Relaxed surfaces of YbIr2Ge2 (P4/nmm)

Miller indices refer to the conventional cell with roughly a = 4.2 Å, c = 10.1 Å. A slab's termination, or an adsorbate's site, needn't be the most stable one. Unless it was free, the lattice is the bulk crystal's, which may come from another functional.

A (112) slab (20 Ge, 20 Ir and 10 Yb atoms), relaxed in r2SCAN with the first 14 atoms held:
50
Lattice="5.9095 0 0 0 11.7507 0 0 0 26.6838" pbc="T T F"
Ge 2.955 5.404 11.398
Ir 2.955 11.286 11.402
Ir 0 1.814 12.728
Ge 0 7.696 12.732
Yb 2.955 2.88 13.348
Ir 1.477 5.807 13.342
Ir 4.432 5.807 13.342
Yb 2.955 8.733 13.335
Ge 1.477 11.682 13.342
Ge 4.432 11.682 13.342
Ge 0 3.918 13.952
Ir 0 9.8 13.956
Ir 2.955 0.328 15.282
Ge 2.955 6.21 15.286
Ge 0 10.668 7.712
Ge 1.7 2.816 7.893
Ge 4.209 2.816 7.893
Ir 0 4.485 8.189
Yb 2.955 5.977 8.305
Yb 2.955 11.596 8.333
Ir 1.466 8.876 8.447
Ir 4.443 8.876 8.447
Ir 0 1.186 8.675
Ge 0 6.887 8.709
Ir 2.955 3.344 10.084
Ge 2.955 9.129 10.312
Ge 1.471 1.461 10.695
Ge 4.438 1.461 10.695
Ir 1.432 7.217 10.78
Ir 4.478 7.217 10.78
Yb 0 10.255 10.757
Yb 0 4.342 10.9
Yb 0 7.272 15.784
Yb 0 1.358 15.927
Ir 1.432 4.397 15.904
Ir 4.478 4.397 15.904
Ge 1.471 10.153 15.989
Ge 4.438 10.153 15.989
Ge 2.955 2.485 16.372
Ir 2.955 8.269 16.599
Ge 0 4.726 17.975
Ir 0 10.427 18.008
Ir 1.466 2.738 18.237
Ir 4.443 2.738 18.237
Yb 2.955 0.018 18.35
Yb 2.955 5.637 18.379
Ir 0 7.129 18.495
Ge 1.7 8.797 18.791
Ge 4.209 8.797 18.791
Ge 0 0.945 18.972

A (100) slab (12 Ge, 12 Ir and 6 Yb atoms), relaxed in r2SCAN:
30
Lattice="4.1787 0 0 0 10.1566 0 0 0 25.6867" pbc="T T F"
Ge 3.134 4.906 7.366
Ge 1.045 1.171 7.533
Ir 1.045 3.618 7.473
Yb 1.045 7.816 7.816
Ir 3.134 0.026 7.929
Ge 1.045 4.965 9.505
Ir 3.134 6.324 9.483
Yb 3.134 2.529 9.621
Ir 1.045 10.113 9.823
Ge 3.134 8.754 9.88
Ir 1.045 3.848 11.734
Ge 3.134 5.164 11.711
Ir 3.134 0.044 11.844
Ge 1.045 1.396 11.829
Yb 1.045 7.516 11.833
Ir 1.045 10.113 13.843
Yb 3.134 2.64 13.853
Ge 3.134 8.76 13.857
Ge 1.045 4.993 13.976
Ir 3.134 6.308 13.953
Ge 1.045 1.403 15.807
Ir 3.134 0.043 15.863
Yb 1.045 7.628 16.066
Ir 1.045 3.833 16.203
Ge 3.134 5.191 16.182
Ir 1.045 10.131 17.758
Yb 3.134 2.341 17.871
Ir 3.134 6.539 18.214
Ge 3.134 8.986 18.153
Ge 1.045 5.251 18.321

A (103) slab (16 Ge, 16 Ir and 8 Yb atoms), relaxed in r2SCAN:
40
Lattice="4.1787 0 0 0 16.134 0 0 0 24.4468" pbc="T T F"
Ge 3.134 5.883 7.562
Ir 3.134 3.38 7.826
Ge 1.045 11.256 7.923
Ir 1.045 13.699 8.069
Yb 1.045 0.894 8.422
Yb 3.134 8.96 8.431
Ir 1.045 6.599 8.558
Ge 3.134 14.677 8.61
Ge 1.045 4.116 8.795
Ir 3.134 12.05 9.006
Ge 3.134 2.537 10.101
Ir 1.045 10.439 10.302
Ge 1.045 7.991 10.538
Ir 3.134 0.079 10.551
Yb 3.134 5.651 10.909
Yb 1.045 13.714 10.891
Ir 1.045 3.29 11.145
Ge 3.134 11.311 11.32
Ge 1.045 0.85 11.631
Ir 3.134 8.828 11.578
Ge 3.134 15.184 12.816
Ir 1.045 7.206 12.869
Ge 1.045 4.723 13.127
Ir 3.134 12.745 13.302
Yb 1.045 10.384 13.538
Yb 3.134 2.32 13.556
Ge 3.134 8.043 13.909
Ir 1.045 15.955 13.896
Ir 3.134 5.595 14.145
Ge 1.045 13.497 14.346
Ir 1.045 3.984 15.44
Ge 3.134 11.918 15.652
Ge 1.045 1.357 15.836
Ir 3.134 9.435 15.889
Yb 1.045 7.075 16.016
Yb 3.134 15.14 16.024
Ir 3.134 2.335 16.378
Ge 3.134 4.779 16.524
Ir 1.045 12.654 16.621
Ge 1.045 10.151 16.885

A (001) slab (8 Ge, 8 Ir and 4 Yb atoms), relaxed in r2SCAN with the first 10 atoms held:
20
Lattice="4.1787 0 0 0 4.1787 0 0 0 34.3527" pbc="T T F"
Yb 1.045 1.045 12.724
Ge 3.134 3.134 13.925
Ir 3.134 1.045 15.25
Ir 1.045 3.134 15.25
Ge 1.045 1.045 16.576
Yb 3.134 3.134 17.777
Ir 1.045 1.045 19.011
Ge 3.134 1.045 20.329
Ge 1.045 3.134 20.329
Ir 3.134 3.134 21.647
Yb 3.134 3.134 7.915
Ir 1.045 1.045 8.836
Ge 3.134 1.045 10.17
Ge 1.045 3.134 10.17
Ir 3.134 3.134 11.465
Yb 1.045 1.045 22.969
Ge 3.134 3.134 24.105
Ir 3.134 1.045 25.381
Ir 1.045 3.134 25.381
Ge 1.045 1.045 26.676

A (113) slab (40 Ge, 40 Ir and 20 Yb atoms), relaxed in r2SCAN with the first 38 atoms held:
100
Lattice="11.8191 0 0 2.9548 13.4808 0 0 0 26.3708" pbc="T T F"
Ir 5.91 11.5 11.261
Ir 11.819 11.5 11.261
Ge 4.432 9.535 11.507
Ge 7.387 9.535 11.507
Ge 10.342 9.535 11.507
Ge 13.296 9.535 11.507
Ir 5.91 7.571 11.754
Ir 11.819 7.571 11.754
Yb 2.955 12.429 12.072
Yb 8.864 12.429 12.072
Ge 2.955 3.794 12.379
Ge 8.864 3.794 12.379
Ir 1.477 1.823 12.62
Ir 4.432 1.823 12.62
Ir 7.387 1.823 12.62
Ir 10.342 1.823 12.62
Ge 5.91 13.334 12.862
Ge 11.819 13.334 12.862
Yb 5.91 4.698 13.168
Yb 11.819 4.698 13.168
Ir 2.955 9.557 13.487
Ir 8.864 9.557 13.487
Ge 4.432 7.592 13.733
Ge 7.387 7.592 13.733
Ge 10.342 7.592 13.733
Ge 13.296 7.592 13.733
Ir 2.955 5.628 13.98
Ir 8.864 5.628 13.98
Yb 5.91 10.487 14.298
Yb 11.819 10.487 14.298
Ge 5.91 1.851 14.605
Ge 11.819 1.851 14.605
Ir 4.432 13.361 14.846
Ir 7.387 13.361 14.846
Ir 10.342 13.361 14.846
Ir 13.296 13.361 14.846
Ge 2.955 11.391 15.088
Ge 8.864 11.391 15.088
Yb 11.816 3.323 7.864
Ge 2.967 7.744 8.041
Ge 8.846 7.748 8.053
Ge 3.025 3.855 8.358
Ge 8.79 3.857 8.357
Ir 1.523 5.822 8.424
Ir 10.29 5.824 8.426
Ir 4.42 5.871 8.448
Ir 7.395 5.873 8.448
Yb 11.816 8.473 8.82
Yb 5.902 8.503 8.859
Ge 7.127 11.445 8.98
Ge 4.632 11.487 9.025
Ge 10.584 11.452 9.005
Ge 13.074 11.473 8.991
Ir 2.935 13.158 9.372
Ir 2.945 9.73 9.473
Ir 8.861 9.745 9.468
Ir 8.849 13.047 9.468
Yb 2.967 0.904 9.86
Yb 8.844 0.902 9.86
Ge 5.909 5.649 10.3
Ge 11.817 5.669 10.269
Ir 1.507 3.675 10.372
Ir 4.406 3.682 10.388
Ir 7.411 3.682 10.388
Ir 10.309 3.675 10.371
Ge 5.909 1.739 10.557
Ge 11.817 1.731 10.611
Yb 2.973 6.707 10.921
Yb 8.844 6.711 10.924
Yb 2.999 2.668 15.326
Yb 8.82 2.669 15.328
Ir 5.91 7.45 15.732
Ir 11.819 7.653 15.724
Ge 4.468 5.383 15.936
Ge 7.348 5.381 15.935
Ge 1.489 5.703 16.025
Ge 10.327 5.702 16.027
Ir 11.82 3.692 16.254
Ir 5.906 3.447 16.468
Yb 2.978 8.537 16.533
Yb 8.841 8.539 16.543
Ir 4.418 11.324 16.945
Ir 7.364 11.309 16.923
Ir 10.362 11.324 16.929
Ge 5.89 13.273 16.898
Ge 11.839 13.283 16.894
Ir 13.319 11.342 16.954
Ge 5.889 9.43 17.292
Ge 11.844 9.478 17.359
Yb 5.914 0.46 17.543
Yb 11.813 0.708 17.48
Ir 3.083 5.636 17.877
Ir 8.73 5.638 17.877
Ir 3.335 1.927 18.002
Ir 8.49 1.935 18.006
Ge 1.672 3.6 18.05
Ge 10.151 3.609 18.052
Yb 5.905 6.528 18.541
Ge 4.607 3.861 18.688
Ge 7.206 3.863 18.687

A (001) slab (32 Ge, 32 Ir and 16 Yb atoms), relaxed in r2SCAN with the first 44 atoms held:
80
Lattice="8.3573 0 0 -4.1787 8.3573 0 0 0 35.5531" pbc="T T F"
Yb 1.045 3.134 12.724
Yb 5.223 3.134 12.724
Yb -3.134 7.313 12.724
Yb 1.045 7.313 12.724
Ge 3.134 1.045 13.925
Ge 7.313 1.045 13.925
Ge -1.045 5.223 13.925
Ge 3.134 5.223 13.925
Ir 1.045 1.045 15.25
Ir 5.223 1.045 15.25
Ir -1.045 3.134 15.25
Ir 3.134 3.134 15.25
Ir 1.045 5.223 15.25
Ir 5.223 5.223 15.25
Ir -1.045 7.313 15.25
Ir 3.134 7.313 15.25
Ge 1.045 3.134 16.576
Ge 5.223 3.134 16.576
Ge -3.134 7.313 16.576
Ge 1.045 7.313 16.576
Yb 3.134 1.045 17.777
Yb 7.313 1.045 17.777
Yb -1.045 5.223 17.777
Yb 3.134 5.223 17.777
Ir 1.045 3.134 19.011
Ir 5.223 3.134 19.011
Ir -3.134 7.313 19.011
Ir 1.045 7.313 19.011
Ge 1.045 1.045 20.329
Ge 5.223 1.045 20.329
Ge -1.045 3.134 20.329
Ge 3.134 3.134 20.329
Ge 1.045 5.223 20.329
Ge 5.223 5.223 20.329
Ge -1.045 7.313 20.329
Ge 3.134 7.313 20.329
Ir 3.134 1.045 21.647
Ir 7.313 1.045 21.647
Ir -1.045 5.223 21.647
Ir 3.134 5.223 21.647
Yb 1.045 3.134 22.881
Yb 5.223 3.134 22.881
Yb -3.134 7.313 22.881
Yb 1.045 7.313 22.881
Yb 7.313 0.81 8.001
Yb -1.045 5.458 8.001
Ir 0.818 3.134 8.701
Ir 5.45 3.134 8.701
Ir -3.134 7.313 9.128
Ir 1.045 7.313 9.128
Ge 3.134 3.134 9.537
Ge 1.08 1.169 10.143
Ge 5.188 1.169 10.143
Ge 1.08 5.099 10.143
Ge 5.188 5.099 10.143
Ge -1.045 3.134 10.248
Ge 3.134 7.096 10.372
Ge -1.045 7.529 10.372
Ir 7.313 0.998 11.471
Ir 3.134 1.419 11.456
Ir 3.134 4.849 11.456
Ir -1.045 5.27 11.471
Ge 3.134 1.007 24.094
Ge 7.313 1.071 24.079
Ge -1.045 5.197 24.079
Ge 3.134 5.261 24.094
Ir 1.036 1.046 25.409
Ir 5.232 1.046 25.409
Ir -1.045 3.134 25.399
Ir 3.134 3.134 25.39
Ir 1.036 5.222 25.409
Ir 5.232 5.222 25.409
Ir -1.045 7.27 25.413
Ir 3.134 7.355 25.413
Ge 0.983 3.134 26.769
Ge 5.285 3.134 26.769
Ge -3.134 7.313 26.763
Ge 1.045 7.313 26.763
Yb 3.134 1.062 27.482
Yb 3.134 5.206 27.482
